Relaxed crystal structures

Al2SnO5 (Cmcm), relaxed in HSE06:
{"group": "Cmcm", "cell": {"a": 3.631, "b": 9.551, "c": 10.059}, "sites": [["Al", "8f", 0, 0.1364, 0.0521], ["Sn", "4c", 0, 0.814, 0.25], ["O", "4c", 0, 0.2245, 0.25], ["O", "8f", 0, 0.0432, 0.6097], ["O", "8f", 0, 0.3095, 0.5662]]}

ErAlGeO5 (Pbam), relaxed in HSE06:
{"group": "Pbam", "cell": {"a": 7.202, "b": 8.279, "c": 5.58}, "sites": [["Er", "4g", 0.1434, 0.3264, 0], ["Al", "4e", 0, 0, 0.2488], ["Ge", "4h", 0.1196, 0.6444, 0.5], ["O", "4f", 0, 0.5, 0.285], ["O", "4g", 0.1625, 0.0545, 0], ["O", "4h", 0.1534, 0.0701, 0.5], ["O", "8i", 0.1068, 0.7872, 0.2525]]}

NdBiAl2O6 (Imm2), relaxed in HSE06:
{"group": "Imm2", "cell": {"a": 5.306, "b": 7.477, "c": 5.369}, "sites": [["Nd", "2a", 0, 0, 0], ["Bi", "2b", 0, 0.5, 0.0306], ["Al", "4d", 0, 0.2495, 0.5009], ["O", "2a", 0, 0, 0.4347], ["O", "2b", 0, 0.5, 0.5538], ["O", "8e", 0.2471, 0.2867, 0.2445]]}

NdBiAl2O6 (R3), relaxed in HSE06:
{"group": "R3", "cell": {"a": 5.341, "c": 13.01}, "sites": [["Nd", "3a", 0, 0, 0.255], ["Bi", "3a", 0, 0, 0.7691], ["Al", "3a", 0, 0, 0.0022], ["Al", "3a", 0, 0, 0.499], ["O", "9b", 0.5558, 0.0102, 0.2429], ["O", "9b", 0.4508, 0.0013, 0.7472]]}

CaAl2Sb2O7 (R32), relaxed in HSE06:
{"group": "R32", "cell": {"a": 5.277, "c": 22.82}, "sites": [["Ca", "3a", 0, 0, 0], ["Al", "6c", 0, 0, 0.4244], ["Sb", "6c", 0, 0, 0.2226], ["O", "3b", 0, 0, 0.5], ["O", "18f", -0.0001, 0.6296, 0.0657]]}

CaAl2Sb2O7 (R-3c), relaxed in HSE06:
{"group": "R-3c", "cell": {"a": 5.305, "c": 44.657}, "sites": [["Ca", "6b", 0, 0, 0], ["Al", "12c", 0, 0, 0.2886], ["Sb", "12c", 0, 0, 0.3881], ["O", "6a", 0, 0, 0.25], ["O", "36f", 0, 0.3719, 0.0319]]}
